Relaxed point defects in Bi2Te2O7 (C2/m)

Each is one defect in a periodic cell, named by the atoms that it adds and removes. Nearby atoms may have rearranged, and its site needn't be the most stable one. Unless it was free, the lattice is the bulk crystal's, which may come from another functional.

Bi in place of one O atom (Bi13O41Te12, charge +3), loosely relaxed in r2SCAN:
66
Lattice="-0.82 7.8369 5.7953 -0.82 -7.8369 5.7953 12.242 3.9185 -0.0689" pbc="T T T"
Bi 2.1 0.076 0.686
O 6.034 1.459 1.093
O 8.021 3.97 1.236
O 2.242 2.498 1.277
O 10.272 2.534 1.263
Te 5.728 0.067 2.349
Te 9.853 3.973 2.448
Te 1.692 3.87 2.469
O 7.38 0.085 3.225
Te 9.64 0.127 3.29
Te 5.567 3.865 3.323
O 11.645 3.902 3.448
O 3.528 4.202 3.371
Te 1.385 -0.016 3.66
O 11.406 0.122 4.223
O 5.488 5.512 4.324
O 9.327 6.272 4.328
O 9.337 1.62 4.395
O 7.397 3.878 4.393
O 9.358 9.165 4.429
O 5.294 -2.487 4.533
O 9.297 -1.328 4.476
O 5.247 2.436 4.519
O 1.307 6.477 4.453
O 11.581 7.709 4.463
O 3.323 -0.02 4.579
O 1.227 -1.555 4.716
O 1.231 1.488 4.765
Bi 3.571 5.942 5.33
Bi 11.175 -1.705 5.638
Bi 7.313 2.061 5.741
Bi 7.473 5.658 5.698
Bi 11.282 9.484 5.722
Bi 7.446 10.058 5.713
Bi 7.219 -2.08 5.762
Bi 11.345 1.847 5.75
Bi 3.249 -1.793 5.93
Bi 3.297 1.766 5.914
Bi -0.792 2.08 5.889
O 5.206 6.468 6.94
O -0.951 -3.937 7.016
O 5.294 -1.528 7.036
O 5.312 1.486 7.045
O 9.32 2.348 7.011
O 9.338 5.366 7.009
O 9.489 -2.42 7.099
O 7.254 3.874 7.106
O 1.261 5.378 7.142
O 1.16 -2.402 7.249
O 3.226 -0.016 7.245
O 1.122 2.443 7.231
O 11.213 7.841 7.151
O 7.198 -0.046 8.087
Te 9.055 3.856 8.121
O -1.053 -0.073 8.23
Te 5.173 -0.019 8.2
Te 0.808 3.958 8.323
Te 0.747 -0.031 8.887
Te 8.966 -0.106 8.997
O 2.78 3.593 9.105
Te 4.82 3.967 9.073
O 2.899 0.005 10.121
O 4.75 2.32 10.088
O 6.652 3.963 10.121
O 0.483 1.36 10.197
Bi 2.77 1.961 11.025

Bi in place of one O atom (Bi13O41Te12, charge +5), loosely relaxed in r2SCAN:
66
Lattice="-0.82 7.8369 5.7953 -0.82 -7.8369 5.7953 12.242 3.9185 -0.0689" pbc="T T T"
O 10.171 2.496 1.077
O 6.03 1.668 1.205
O 8.047 3.949 1.355
Te 5.762 0.128 2.288
Te 10.013 3.95 2.32
O -0.163 0.078 2.459
Te 1.76 3.835 2.49
Te 9.527 0.108 3.269
O 7.384 0.323 3.27
Te 5.613 3.934 3.285
O 3.559 4.204 3.336
Te 1.569 0.026 3.494
O 11.339 0.025 4.203
O 9.52 6.158 4.229
O 9.382 1.661 4.335
O 7.467 3.898 4.295
O 5.527 5.582 4.328
O 1.898 6.442 4.332
O 11.581 7.804 4.274
O 9.243 9.029 4.394
O 9.162 -1.284 4.531
O 1.258 1.553 4.527
O 1.084 -1.368 4.638
O 5.282 2.569 4.574
O 5.133 -2.609 4.749
O 3.4 -0.022 4.681
Bi 3.434 -5.588 5.441
Bi 11.043 9.524 5.537
Bi 11.032 -1.73 5.588
Bi 7.287 2.057 5.597
Bi 7.658 5.634 5.619
Bi 3.758 5.668 5.624
Bi 11.284 1.739 5.722
Bi -0.688 2.202 5.757
Bi 7.28 10.045 5.774
Bi 7.099 -2.089 5.907
Bi 3.331 1.753 5.946
Bi 3.136 -1.755 5.998
Bi 1.189 7.706 6.112
O 3.298 7.839 6.192
O 5.489 6.541 6.948
O 1.593 -5.26 6.994
O -0.939 -4.028 6.98
O 9.329 -2.369 6.97
O 5.329 1.321 6.966
O 7.264 3.859 7.007
O 9.528 5.156 6.956
O 1.519 5.513 7.044
O 11.203 7.948 6.951
O 9.364 2.248 7.109
O 1.192 2.635 7.075
O 5.097 -1.611 7.171
O 1.03 -2.309 7.389
O 3.079 0.02 7.395
Te 8.941 3.778 8.113
O 7.083 -0.329 8.194
Te 0.867 4.114 8.201
Te 5.108 -0.047 8.267
Te 0.658 -0.16 8.684
Te 8.959 -0.166 8.893
O -1.178 -0.304 9.081
O 2.636 3.752 9.128
Te 4.718 3.989 9.174
O 4.56 2.282 10.049
O 0.91 1.24 10.062
O 6.509 3.953 10.193

Bi in place of one O atom (Bi13O41Te12, charge +4, atomic moments summing to 0.7 μB), loosely relaxed in r2SCAN:
66
Lattice="-0.82 7.8369 5.7953 -0.82 -7.8369 5.7953 12.242 3.9185 -0.0689" pbc="T T T"
Bi 2.148 0.091 0.604
O 6.009 1.466 1.082
O 7.982 3.97 1.242
O 2.311 2.442 1.306
O 10.253 2.549 1.27
Te 5.73 0.063 2.33
Te 1.712 3.832 2.471
Te 9.805 3.972 2.469
O 7.398 0.086 3.165
Te 9.644 0.107 3.285
Te 5.617 3.854 3.305
O 3.551 4.209 3.378
O 11.595 3.899 3.47
Te 1.334 -0.016 3.654
O 11.401 0.06 4.246
O 5.518 5.52 4.295
O 9.33 6.287 4.346
O 9.35 1.597 4.391
O 7.408 3.879 4.397
O 5.302 -2.498 4.527
O 9.276 -1.344 4.481
O 3.3 -0.017 4.531
O 5.272 2.433 4.502
O 1.277 6.484 4.472
O 11.579 7.746 4.472
O 9.368 9.185 4.453
O 1.202 -1.555 4.714
O 1.205 1.487 4.764
Bi 3.615 5.817 5.285
Bi 11.107 -1.714 5.64
Bi 7.49 5.66 5.713
Bi 11.256 9.494 5.719
Bi 7.45 10.056 5.728
Bi 7.197 -2.078 5.78
Bi 11.351 1.82 5.76
Bi 7.312 2.055 5.755
Bi 3.238 -1.778 5.901
Bi 3.288 1.763 5.877
Bi -0.782 2.099 5.9
O 5.163 6.445 6.933
O -0.934 -3.984 7.033
O 5.276 -1.51 7.03
O 5.299 1.487 7.024
O 9.333 2.333 7.016
O 9.349 5.362 7.015
O 9.446 -2.409 7.129
O 7.273 3.863 7.117
O 3.194 -0.006 7.221
O 1.137 2.477 7.222
O -1.005 3.97 7.227
O 1.332 5.424 7.151
O 1.171 -2.437 7.253
O 7.167 -0.019 8.143
Te 9.071 3.845 8.12
O -1.015 -0.076 8.179
Te 5.144 -0.003 8.192
Te 0.839 3.997 8.312
Te 0.747 -0.03 8.895
Te 8.958 -0.091 9.012
O 2.813 3.586 9.085
Te 4.876 3.979 9.055
O 4.775 2.313 10.055
O 6.666 3.963 10.131
O 0.443 1.359 10.217
O 2.799 0.01 10.317
Bi 2.822 2.078 10.986

Bi in place of one O atom (Bi13O41Te12, charge +2, atomic moments summing to 0.8 μB), loosely relaxed in r2SCAN:
66
Lattice="-0.82 7.8369 5.7953 -0.82 -7.8369 5.7953 12.242 3.9185 -0.0689" pbc="T T T"
Bi 2.139 0.07 0.685
O 6.058 1.433 1.125
O 8.06 3.974 1.23
O 10.306 2.528 1.285
Te 5.724 0.045 2.374
Te 9.87 3.982 2.439
O 7.366 0.028 3.27
Te 9.638 0.109 3.313
Te 5.565 3.925 3.335
O 3.537 4.333 3.33
O 11.671 3.91 3.412
Te 1.419 -0.02 3.609
O 11.407 0.168 4.235
O 5.506 5.555 4.348
O 9.281 6.308 4.336
O 9.305 1.608 4.406
O 7.398 3.9 4.411
O 1.304 6.44 4.363
O 9.362 9.21 4.41
O 5.282 -2.553 4.541
O 9.343 -1.359 4.482
O 5.209 2.498 4.524
O 11.578 7.683 4.487
O 3.333 -0.024 4.574
O 1.242 -1.561 4.667
O 1.243 1.482 4.724
Bi 3.507 5.928 5.359
Bi 7.239 -2.098 5.724
Bi 11.26 -1.638 5.713
Bi 11.326 1.916 5.719
Bi 7.432 5.679 5.731
Bi 7.477 10.038 5.706
Bi 7.292 2.088 5.756
Bi 11.369 9.428 5.821
Bi 3.23 -1.798 5.928
Bi 3.263 1.767 5.918
Bi -0.818 2.023 5.854
O 1.404 -5.102 7.046
O -0.985 -3.816 7.045
O 5.307 -1.51 7.008
O 9.299 2.364 6.99
O 9.332 5.367 7.005
O 5.191 6.44 6.976
O 9.522 -2.411 7.097
O 5.293 1.505 7.055
O 7.244 3.885 7.13
O 1.127 -2.245 7.22
O 3.226 -0.02 7.236
O 1.095 2.304 7.207
O 1.229 5.176 7.16
O 11.194 7.718 7.195
O 7.205 -0.007 8.064
Te 9.075 3.861 8.125
O -1.049 -0.085 8.163
Te 5.181 -0.017 8.193
Te 0.853 -3.798 8.271
Te 0.782 3.787 8.354
Te 0.766 -0.04 8.835
Te 8.961 -0.073 9.018
O 2.791 3.483 9.072
Te 4.812 3.9 9.079
O 2.891 -0.013 10.135
O 0.478 1.356 10.13
O 4.779 2.275 10.116
O 6.674 3.943 10.124
Bi 2.741 1.925 11.077

Bi in place of one Te atom (Bi13O42Te11, charge -1), loosely relaxed in r2SCAN:
66
Lattice="-0.82 7.8369 5.7953 -0.82 -7.8369 5.7953 12.242 3.9185 -0.0689" pbc="T T T"
O 6.046 1.479 1.197
O 7.835 3.876 1.158
O 3.893 0.01 1.346
O 10.252 2.475 1.277
O 1.993 2.377 1.372
Te 5.867 0.015 2.388
O 7.881 0.061 2.511
Te 1.65 3.898 2.458
Te 9.858 3.89 2.494
Bi 1.587 0.002 3.061
Te 9.771 0.042 3.176
O 3.534 3.829 3.229
Te 5.543 3.94 3.316
Te 9.565 7.786 3.324
O 11.559 3.93 3.377
O 11.527 7.824 4.234
O 3.516 -0.004 4.305
O 9.475 1.526 4.313
O -0.587 -3.91 4.388
O 5.432 -2.381 4.387
O 9.408 -1.369 4.406
O 5.442 2.379 4.391
O 7.48 3.978 4.353
O 9.485 6.255 4.433
O 1.356 -1.618 4.477
O 1.376 1.647 4.457
O 5.308 5.377 4.534
O 1.272 6.312 4.491
O 9.412 9.268 4.503
Bi -0.61 -2.127 5.64
Bi 3.262 -1.754 5.613
Bi 3.279 1.758 5.608
Bi -0.613 2.129 5.611
Bi 11.365 9.587 5.649
Bi 7.31 -2.222 5.739
Bi 11.343 -1.727 5.674
Bi 7.423 2.203 5.691
Bi 7.395 5.731 5.69
Bi 7.26 9.962 5.731
Bi 3.224 -6.073 5.778
Bi 3.272 6.073 5.777
O 3.129 0.003 6.949
O -0.973 -3.899 7.032
O 1.297 -2.555 7.03
O 9.392 2.526 6.99
O 1.347 2.577 6.997
O -0.916 3.907 6.972
O 7.157 3.947 7.005
O 9.396 5.393 7.041
O 5.255 6.386 7.009
O 9.389 -2.515 7.069
O 5.427 -1.446 7.079
O 5.497 1.417 7.115
O 1.202 5.487 7.171
Te 4.956 -0.01 8.208
Te 0.889 3.947 8.23
Te 8.995 3.944 8.176
O 10.872 3.904 8.982
O 2.745 4.027 8.996
Te 4.767 3.904 9.09
O 6.726 -0.103 9.227
Te 0.612 -0.009 9.167
O 6.645 3.862 10.111
O 2.561 0.002 10.254
O 4.481 2.454 10.29
O 0.415 1.455 10.353

Te in place of one Bi atom (Bi11O42Te13, charge +1), loosely relaxed in r2SCAN:
66
Lattice="-0.82 7.8369 5.7953 -0.82 -7.8369 5.7953 12.242 3.9185 -0.0689" pbc="T T T"
O 6.061 1.434 1.262
O 10.049 2.378 1.337
O 7.882 3.926 1.324
O 3.889 0.009 1.443
Te 5.719 -0.009 2.441
Te 1.642 3.944 2.531
Te 9.763 3.861 2.515
O 7.839 -0.134 2.719
Te 9.682 -0.01 3.173
O 3.416 3.704 3.22
O 11.625 3.7 3.275
Te 1.403 -0.034 3.379
Te 5.55 3.87 3.405
O 5.301 -2.397 4.435
O 3.364 -0.002 4.387
O 9.516 1.443 4.375
O 5.351 2.289 4.408
O 7.368 3.906 4.425
O 1.111 6.378 4.411
O 9.258 6.376 4.433
O 1.316 -1.576 4.475
O 9.626 -1.377 4.534
O 11.562 7.817 4.548
O 9.319 9.242 4.483
O -0.292 -3.968 4.553
O 1.168 1.392 4.603
O 5.177 5.234 4.658
Bi -0.772 -2.065 5.698
Bi 3.351 -1.724 5.74
Bi 3.239 1.805 5.701
Bi 3.252 -6.113 5.782
Te -0.751 -5.375 5.751
Bi 7.414 -2.17 5.839
Bi 7.352 2.127 5.825
Bi 7.242 5.672 5.819
Bi 11.34 9.585 5.803
Bi 7.291 10.031 5.77
Bi -0.833 2.141 5.927
Bi 3.189 6.029 5.886
O 10.992 -0.021 6.86
O 9.425 2.558 6.878
O 1.033 -5.243 6.952
O 5.326 -1.418 6.961
O 5.29 1.597 7.007
O 1.203 2.515 6.99
O 9.362 -2.566 7.119
O 3.221 0.057 7.088
O 7.241 3.898 7.127
O 1.082 5.51 7.113
O 9.236 5.543 7.105
O 5.18 6.335 7.09
O 1.139 -2.424 7.197
O -0.946 3.93 7.275
Te 5.103 0.073 8.12
Te 9.195 3.953 8.14
O 7.128 0.109 8.154
O -1.036 0.187 8.206
Te 0.997 3.957 8.212
O 3.035 4.088 8.181
Te 0.771 -0.002 9.099
Te 8.905 -0.026 9.096
Te 4.84 3.983 9.063
O 4.384 2.559 10.241
O 0.413 1.427 10.3
O 6.718 3.943 10.274
O 2.618 -0.046 10.355
